Relaxed structures: P-421c Pd4S(110) on P63/mmc Ru(0001)

2 cells of Pd4S(110) on 12 of Ru(0001), with [001] along [11-20]; the film is strained by −3.5% and −3.6% in the plane and +4.6% along its normal. The learned potential PET-MAD placed the film on the substrate, for up to three pairs of terminations. DFT then relaxed up to 6 Å on each side of the interface, with the rest of the substrate held and the rest of the film rigid, and the same atoms of each slab alone.

The interface (64 Pd, 72 Ru and 16 S atoms), relaxed in r2SCAN+rVV10:
152
Lattice="-5.3983 0 0 0 -14.0253 0 0 0 40.32" pbc="T T F"
Ru -5.397 -12.468 7.003
Ru -2.698 -12.468 7.003
Ru -4.048 -10.131 7.003
Ru -1.349 -10.131 7.003
Ru -5.397 -7.793 7.003
Ru -2.698 -7.793 7.003
Ru -4.048 -5.455 7.003
Ru -1.349 -5.455 7.003
Ru -5.397 -3.118 7.003
Ru -2.698 -3.118 7.003
Ru -4.048 -0.78 7.003
Ru -1.349 -0.78 7.003
Ru -4.049 -13.246 9.055
Ru -1.349 -13.246 9.055
Ru -2.699 -10.908 9.055
Ru 0 -10.908 9.055
Ru -4.049 -8.571 9.055
Ru -1.349 -8.571 9.055
Ru -2.699 -6.233 9.055
Ru 0 -6.233 9.055
Ru -4.049 -3.896 9.055
Ru -1.349 -3.896 9.055
Ru -2.699 -1.558 9.055
Ru 0 -1.558 9.055
Ru -2.7 -12.468 11.206
Ru -0.001 -12.468 11.206
Ru -4.049 -10.13 11.206
Ru -1.35 -10.13 11.206
Ru -2.7 -7.793 11.206
Ru -0.001 -7.793 11.206
Ru -4.049 -5.455 11.206
Ru -1.35 -5.455 11.206
Ru -2.7 -3.118 11.206
Ru -0.001 -3.118 11.206
Ru -4.049 -0.78 11.206
Ru -1.35 -0.78 11.206
Ru -4.046 -13.231 13.341
Ru -1.349 -13.232 13.342
Ru -5.396 -10.893 13.348
Ru -2.697 -10.896 13.348
Ru -5.396 -6.225 13.347
Ru -2.698 -6.223 13.343
Ru -4.048 -3.891 13.346
Ru -1.35 -3.89 13.345
Ru -2.697 -1.546 13.342
Ru 0 -1.547 13.337
Ru -4.049 -8.559 13.352
Ru -1.348 -8.56 13.353
Ru -2.697 -12.462 15.479
Ru -5.394 -12.45 15.451
Ru -4.049 -10.122 15.481
Ru -1.338 -10.121 15.482
Ru -2.699 -7.783 15.463
Ru 0 -7.788 15.494
Ru -4.038 -5.454 15.478
Ru -1.353 -5.454 15.472
Ru -5.397 -3.116 15.457
Ru -2.7 -3.112 15.462
Ru -4.047 -0.768 15.457
Ru -1.342 -0.768 15.459
Ru -4.063 -13.241 17.524
Ru -1.326 -13.225 17.513
Ru -2.686 -10.896 17.514
Ru -4.046 -8.571 17.535
Ru -1.366 -8.571 17.54
Ru -2.678 -6.214 17.549
Ru -0.009 -6.209 17.53
Ru -4.07 -3.893 17.512
Ru -1.335 -3.904 17.507
Ru -5.38 -1.556 17.498
Ru -2.702 -1.526 17.5
Ru -5.389 -10.902 17.556
Pd -2.7 -3.102 19.663
Pd -0.009 -3.104 19.748
Pd -1.326 -0.754 19.685
Pd -2.67 -12.464 19.764
Pd -4.019 -10.123 19.815
Pd -1.297 -10.116 19.808
Pd -2.712 -7.769 19.779
Pd -0.017 -7.784 19.768
Pd -4.055 -5.433 19.815
Pd -4.008 -0.757 19.772
Pd -5.378 -12.452 19.869
Pd -1.361 -5.439 19.918
S -2.751 -11.092 21.613
S -5.254 -6.421 21.674
S -5.278 -0.078 21.688
S -2.605 -3.871 21.817
Pd -4.311 -2.288 22.123
Pd -1.579 -1.835 22.125
Pd -4.893 -9.011 22.171
Pd -2.182 -8.957 22.19
Pd -0.762 -11.402 22.634
Pd -0.642 -4.402 22.923
Pd -3.385 -13.819 23.048
Pd -3.474 -6.767 23.092
Pd -3.641 -11.207 23.694
Pd -0.832 -7.003 23.713
Pd -0.742 -13.859 23.816
Pd -3.447 -4.239 23.892
Pd -1.679 -9.425 24.892
Pd -4.381 -8.752 24.896
Pd -1.679 -2.413 24.892
Pd -4.381 -1.739 24.896
S -5.229 -10.844 25.362
S -2.534 -7.335 25.36
S -5.229 -3.831 25.362
S -2.534 -0.323 25.36
Pd -4.379 -12.932 25.835
Pd -1.681 -12.259 25.831
Pd -4.379 -5.92 25.835
Pd -1.681 -5.246 25.831
Pd -3.426 -10.402 26.931
Pd -0.733 -7.775 26.93
Pd -3.426 -3.389 26.931
Pd -0.733 -0.763 26.93
Pd -0.727 -10.402 27.592
Pd -3.43 -7.777 27.592
Pd -0.727 -3.39 27.592
Pd -3.43 -0.764 27.592
Pd -1.684 -12.935 28.703
Pd -4.383 -12.255 28.703
Pd -1.684 -5.922 28.703
Pd -4.383 -5.242 28.703
S -2.531 -10.842 29.148
S -5.23 -7.334 29.142
S -2.531 -3.83 29.148
S -5.23 -0.322 29.142
Pd -4.392 -9.418 29.625
Pd -1.693 -8.761 29.62
Pd -4.392 -2.405 29.625
Pd -1.693 -1.749 29.62
Pd -3.445 -13.934 30.736
Pd -0.748 -11.255 30.739
Pd -3.445 -6.921 30.736
Pd -0.748 -4.242 30.739
Pd -0.723 -13.966 31.372
Pd -3.424 -11.225 31.376
Pd -0.723 -6.954 31.372
Pd -3.424 -4.212 31.376
Pd -1.62 -9.385 32.628
Pd -4.321 -8.789 32.633
Pd -1.62 -2.372 32.628
Pd -4.321 -1.776 32.633
S -5.222 -10.877 32.899
S -2.526 -7.298 32.894
S -5.222 -3.864 32.899
S -2.526 -0.285 32.894
Pd -4.401 -13.005 33.311
Pd -1.698 -12.186 33.313
Pd -4.401 -5.993 33.311
Pd -1.698 -5.173 33.313

The strained slab of P-421c Pd4S(110) alone (64 Pd and 16 S atoms), relaxed in r2SCAN+rVV10:
80
Lattice="-5.3983 0 0 0 -14.0253 0 0 0 26.88" pbc="T T F"
Pd -3.432 -10.041 6.541
Pd -0.74 -7.852 6.54
Pd -3.442 -3.027 6.543
Pd -0.731 -0.843 6.545
Pd -0.724 -10.413 7.092
Pd -3.431 -7.479 7.089
Pd -0.734 -3.405 7.091
Pd -3.424 -0.467 7.095
Pd -1.631 -12.825 8.136
Pd -4.33 -12.08 8.137
Pd -1.637 -5.815 8.139
Pd -4.336 -5.068 8.137
S -5.203 -7.191 8.55
S -2.5 -10.703 8.55
S -2.505 -3.692 8.552
S -5.2 -0.177 8.553
Pd -4.417 -9.271 9.119
Pd -1.718 -8.621 9.117
Pd -4.421 -2.259 9.12
Pd -1.72 -1.612 9.12
Pd -3.429 -13.747 10.167
Pd -0.733 -11.159 10.165
Pd -3.434 -6.735 10.166
Pd -0.734 -4.149 10.166
Pd -0.707 -13.78 10.843
Pd -3.408 -11.127 10.846
Pd -0.71 -6.768 10.846
Pd -3.409 -4.115 10.846
Pd -1.667 -9.284 11.928
Pd -4.369 -8.61 11.932
Pd -1.667 -2.271 11.928
Pd -4.369 -1.598 11.932
S -5.218 -10.703 12.397
S -2.523 -7.194 12.395
S -5.218 -3.69 12.397
S -2.523 -0.181 12.395
Pd -4.367 -12.791 12.871
Pd -1.669 -12.117 12.866
Pd -4.367 -5.779 12.871
Pd -1.669 -5.105 12.866
Pd -3.414 -10.261 13.966
Pd -0.722 -7.634 13.965
Pd -3.414 -3.248 13.966
Pd -0.722 -0.621 13.965
Pd -0.715 -10.261 14.627
Pd -3.418 -7.635 14.627
Pd -0.716 -3.248 14.627
Pd -3.418 -0.623 14.627
Pd -1.672 -12.794 15.738
Pd -4.372 -12.113 15.738
Pd -1.672 -5.781 15.738
Pd -4.372 -5.101 15.738
S -2.519 -10.701 16.184
S -5.218 -7.193 16.177
S -2.519 -3.688 16.184
S -5.218 -0.18 16.177
Pd -4.381 -9.276 16.66
Pd -1.681 -8.62 16.655
Pd -4.381 -2.264 16.66
Pd -1.681 -1.607 16.655
Pd -3.433 -13.793 17.771
Pd -0.737 -11.114 17.774
Pd -3.433 -6.78 17.771
Pd -0.737 -4.101 17.774
Pd -0.712 -13.825 18.407
Pd -3.413 -11.083 18.412
Pd -0.712 -6.813 18.407
Pd -3.413 -4.071 18.412
Pd -1.609 -9.243 19.663
Pd -4.309 -8.648 19.668
Pd -1.609 -2.231 19.663
Pd -4.309 -1.635 19.668
S -5.21 -10.736 19.934
S -2.515 -7.156 19.929
S -5.21 -3.723 19.934
S -2.515 -0.144 19.929
Pd -4.389 -12.864 20.346
Pd -1.687 -12.045 20.349
Pd -4.389 -5.851 20.346
Pd -1.687 -5.032 20.349

The interface (64 Pd, 72 Ru and 16 S atoms), relaxed in r2SCAN+rVV10:
152
Lattice="-5.3983 0 0 0 -14.0253 0 0 0 40.32" pbc="T T F"
Ru -5.397 -12.468 6.933
Ru -2.698 -12.468 6.933
Ru -4.048 -10.131 6.933
Ru -1.349 -10.131 6.933
Ru -5.397 -7.793 6.933
Ru -2.698 -7.793 6.933
Ru -4.048 -5.455 6.933
Ru -1.349 -5.455 6.933
Ru -5.397 -3.118 6.933
Ru -2.698 -3.118 6.933
Ru -4.048 -0.78 6.933
Ru -1.349 -0.78 6.933
Ru -4.049 -13.246 8.985
Ru -1.349 -13.246 8.985
Ru -2.699 -10.908 8.985
Ru 0 -10.908 8.985
Ru -4.049 -8.571 8.985
Ru -1.349 -8.571 8.985
Ru -2.699 -6.233 8.985
Ru 0 -6.233 8.985
Ru -4.049 -3.896 8.985
Ru -1.349 -3.896 8.985
Ru -2.699 -1.558 8.985
Ru 0 -1.558 8.985
Ru -2.7 -12.468 11.137
Ru -0.001 -12.468 11.137
Ru -4.049 -10.13 11.137
Ru -1.35 -10.13 11.137
Ru -2.7 -7.793 11.137
Ru -0.001 -7.793 11.137
Ru -4.049 -5.455 11.137
Ru -1.35 -5.455 11.137
Ru -2.7 -3.118 11.137
Ru -0.001 -3.118 11.137
Ru -4.049 -0.78 11.137
Ru -1.35 -0.78 11.137
Ru -4.057 -13.23 13.286
Ru -1.354 -13.235 13.272
Ru -2.709 -10.91 13.277
Ru -0.006 -10.906 13.274
Ru -4.054 -8.551 13.279
Ru -1.359 -8.552 13.27
Ru -2.703 -6.229 13.275
Ru -0.001 -6.233 13.283
Ru -4.053 -3.892 13.267
Ru -1.351 -3.891 13.262
Ru -2.703 -1.539 13.273
Ru -0.002 -1.539 13.273
Ru -2.703 -12.481 15.426
Ru -0.022 -12.483 15.429
Ru -4.063 -10.109 15.389
Ru -1.366 -10.113 15.366
Ru -2.704 -7.79 15.421
Ru -0.004 -7.801 15.422
Ru -4.046 -5.462 15.405
Ru -1.355 -5.462 15.395
Ru -2.697 -3.111 15.37
Ru -0.002 -3.097 15.369
Ru -4.052 -0.772 15.415
Ru -1.331 -0.768 15.39
Ru -2.743 -10.889 17.385
Ru -0.01 -10.915 17.386
Ru -4.031 -3.89 17.386
Ru -1.371 -3.892 17.39
Ru -2.712 -1.586 17.444
Ru -4.096 -13.205 17.493
Ru -1.388 -13.219 17.54
Ru -4.097 -8.582 17.533
Ru -1.389 -8.59 17.473
Ru -2.721 -6.212 17.47
Ru -0.004 -6.213 17.466
Ru -5.394 -1.562 17.472
S -0.78 -5.625 19.512
S -3.512 -2.02 19.508
S -2.126 -12.676 19.71
Pd -4.077 -11.353 19.687
Pd -1.38 -10.37 19.652
S -4.846 -9.032 19.732
Pd -2.708 -4.398 19.723
Pd -0.004 -3.312 19.692
Pd -4.042 -6.79 19.933
Pd -1.324 -0.893 19.879
Pd -1.515 -7.651 20.243
Pd -4.206 -0.019 20.312
Pd -0.665 -12.287 21.491
Pd -3.343 -9.406 21.494
Pd -0.782 -5.01 21.709
Pd -3.495 -2.642 21.697
Pd -3.365 -12.134 22.24
Pd -0.651 -9.548 22.21
Pd -3.482 -5.327 22.224
Pd -0.797 -2.318 22.189
Pd -4.351 -7.711 23.35
Pd -1.639 -7.042 23.259
Pd -4.349 -0.621 23.277
Pd -1.657 -13.972 23.358
S -5.169 -12.564 23.742
S -2.461 -9.116 23.733
S -5.203 -5.613 23.826
S -2.503 -2.044 23.814
Pd -1.697 -4.151 24.238
Pd -4.399 -3.493 24.231
Pd -1.644 -11.187 24.252
Pd -4.346 -10.483 24.253
Pd -3.404 -13.029 25.349
Pd -0.698 -8.643 25.349
Pd -3.404 -6.016 25.349
Pd -0.698 -1.63 25.349
Pd -0.702 -13.03 26.011
Pd -3.398 -8.643 26.011
Pd -0.702 -6.018 26.011
Pd -3.398 -1.63 26.011
Pd -4.349 -11.172 27.108
Pd -1.653 -10.499 27.112
Pd -4.349 -4.16 27.108
Pd -1.653 -3.486 27.112
S -2.501 -12.591 27.578
S -5.205 -9.082 27.576
S -2.501 -5.578 27.578
S -5.205 -2.07 27.576
Pd -4.351 -14.006 28.047
Pd -4.351 -6.993 28.047
Pd -1.651 -7.667 28.052
Pd -1.651 -0.654 28.052
Pd -0.694 -12.164 29.144
Pd -3.401 -9.507 29.143
Pd -0.694 -5.151 29.144
Pd -3.4 -2.494 29.143
Pd -3.405 -12.133 29.792
Pd -0.71 -9.538 29.794
Pd -3.405 -5.121 29.792
Pd -0.71 -2.525 29.794
Pd -1.704 -14.02 30.863
Pd -4.401 -7.649 30.861
Pd -1.704 -7.007 30.863
Pd -4.401 -0.636 30.861
S -5.203 -12.586 31.425
S -2.502 -9.087 31.423
S -5.203 -5.574 31.425
S -2.502 -2.074 31.423
Pd -1.613 -11.204 31.834
Pd -4.312 -10.472 31.829
Pd -1.613 -4.191 31.834
Pd -4.312 -3.459 31.829
Pd -3.415 -12.879 32.88
Pd -0.716 -8.789 32.871
Pd -3.415 -5.867 32.88
Pd -0.716 -1.776 32.871
Pd -0.719 -13.252 33.441
Pd -3.423 -8.42 33.438
Pd -0.719 -6.239 33.441
Pd -3.423 -1.408 33.438

The strained slab of P-421c Pd4S(110) alone (64 Pd and 16 S atoms), relaxed in r2SCAN+rVV10:
80
Lattice="-5.3983 0 0 0 -14.0253 0 0 0 26.88" pbc="T T F"
Pd -4.456 -11.182 6.528
Pd -1.757 -10.379 6.527
Pd -4.456 -4.17 6.528
Pd -1.757 -3.367 6.528
S -2.593 -12.515 6.899
S -5.292 -9.047 6.901
S -2.592 -5.502 6.899
S -5.292 -2.034 6.901
Pd -4.402 -13.985 7.303
Pd -1.703 -7.576 7.306
Pd -4.402 -6.973 7.302
Pd -1.703 -0.564 7.305
Pd -0.814 -12.136 8.459
Pd -3.514 -9.427 8.458
Pd -0.814 -5.123 8.459
Pd -3.514 -2.414 8.458
Pd -3.504 -12.088 9.109
Pd -0.806 -9.474 9.11
Pd -3.504 -5.076 9.109
Pd -0.807 -2.461 9.11
Pd -1.765 -13.956 10.229
Pd -4.464 -7.605 10.225
Pd -1.765 -6.944 10.229
Pd -4.464 -0.592 10.226
S -5.301 -12.534 10.691
S -2.602 -9.027 10.692
S -5.301 -5.521 10.691
S -2.602 -2.014 10.692
Pd -1.754 -11.112 11.162
Pd -4.453 -10.449 11.16
Pd -1.754 -4.099 11.162
Pd -4.453 -3.436 11.16
Pd -3.495 -12.974 12.254
Pd -0.789 -8.588 12.254
Pd -3.495 -5.961 12.254
Pd -0.789 -1.575 12.254
Pd -0.793 -12.975 12.915
Pd -3.489 -8.588 12.916
Pd -0.793 -5.963 12.915
Pd -3.489 -1.575 12.916
Pd -4.44 -11.117 14.014
Pd -1.744 -10.444 14.017
Pd -4.44 -4.105 14.014
Pd -1.744 -3.431 14.017
S -2.593 -12.536 14.483
S -5.296 -9.027 14.481
S -2.593 -5.523 14.483
S -5.296 -2.015 14.481
Pd -4.442 -13.951 14.952
Pd -1.742 -7.612 14.957
Pd -4.442 -6.938 14.952
Pd -1.742 -0.599 14.957
Pd -0.785 -12.109 16.049
Pd -3.492 -9.451 16.048
Pd -0.785 -5.096 16.049
Pd -3.492 -2.439 16.048
Pd -3.496 -12.078 16.697
Pd -0.801 -9.483 16.699
Pd -3.496 -5.066 16.697
Pd -0.801 -2.47 16.699
Pd -1.795 -13.965 17.768
Pd -4.492 -7.594 17.766
Pd -1.795 -6.952 17.768
Pd -4.493 -0.581 17.766
S -5.294 -12.531 18.33
S -2.593 -9.032 18.328
S -5.294 -5.519 18.33
S -2.593 -2.019 18.328
Pd -1.704 -11.149 18.739
Pd -4.403 -10.417 18.734
Pd -1.704 -4.136 18.739
Pd -4.403 -3.404 18.734
Pd -3.506 -12.824 19.785
Pd -0.807 -8.734 19.776
Pd -3.506 -5.812 19.785
Pd -0.807 -1.722 19.776
Pd -0.81 -13.197 20.346
Pd -3.514 -8.365 20.343
Pd -0.81 -6.184 20.346
Pd -3.514 -1.353 20.343
